Relaxed crystal structures

Pd5Zn2P (Pbam), relaxed in r2SCAN:
{"group": "Pbam", "cell": {"a": 5.626, "b": 10.239, "c": 3.959}, "sites": [["Pd", "2a", 0, 0, 0], ["Pd", "4g", 0.1107, 0.2792, 0], ["Pd", "4h", 0.1777, 0.5932, 0.5], ["Zn", "4h", 0.1186, 0.846, 0.5], ["P", "2c", 0, 0.5, 0]]}

LaPd3P2 (C2/m), relaxed in r2SCAN:
{"group": "C2/m", "cell": {"a": 16.393, "b": 4.053, "c": 9.896, "beta": 108.5}, "sites": [["La", "2a", 0, 0, 0], ["La", "4i", 0.1531, 0, 0.7028], ["Pd", "2d", 0, 0.5, 0.5], ["Pd", "4i", 0.0486, 0, 0.3361], ["Pd", "4i", 0.2282, 0, 0.394], ["Pd", "4i", 0.3235, 0, 0.0332], ["Pd", "4i", 0.3666, 0, 0.7883], ["P", "4i", 0.2015, 0, 0.1285], ["P", "4i", 0.3665, 0, 0.5506], ["P", "4i", 0.4659, 0, 0.2181]]}

Na2Pd3P3 (Immm), relaxed in r2SCAN:
{"group": "Immm", "cell": {"a": 4.034, "b": 4.11, "c": 33.347}, "sites": [["Na", "4i", 0, 0, 0.1755], ["Na", "4j", 0.5, 0, 0.0735], ["Pd", "2a", 0, 0, 0], ["Pd", "2c", 0.5, 0.5, 0], ["Pd", "4j", 0.5, 0, 0.2534], ["Pd", "4j", 0.5, 0, 0.3888], ["P", "4i", 0, 0, 0.2917], ["P", "4i", 0, 0, 0.3552], ["P", "4j", 0.5, 0, 0.4584]]}

KPd2P4 (I4/mmm), relaxed in r2SCAN:
{"group": "I4/mmm", "cell": {"a": 6.857, "c": 5.808}, "sites": [["K", "2a", 0, 0, 0], ["Pd", "4d", 0, 0.5, 0.25], ["P", "8j", 0.2749, 0.5, 0]]}

Pd5Zn2Al (Pbam), relaxed in r2SCAN:
{"group": "Pbam", "cell": {"a": 5.364, "b": 10.362, "c": 4.1}, "sites": [["Pd", "2a", 0, 0, 0], ["Pd", "4g", 0.107, 0.2663, 0], ["Pd", "4h", 0.1771, 0.6084, 0.5], ["Zn", "4h", 0.1605, 0.8628, 0.5], ["Al", "2c", 0, 0.5, 0]]}

ZrPd6Zn (P4/mmm), relaxed in r2SCAN:
{"group": "P4/mmm", "cell": {"a": 3.963, "c": 7.79}, "sites": [["Zr", "1a", 0, 0, 0], ["Zn", "1b", 0, 0, 0.5], ["Pd", "1c", 0.5, 0.5, 0], ["Pd", "1d", 0.5, 0.5, 0.5], ["Pd", "4i", 0, 0.5, 0.2557]]}
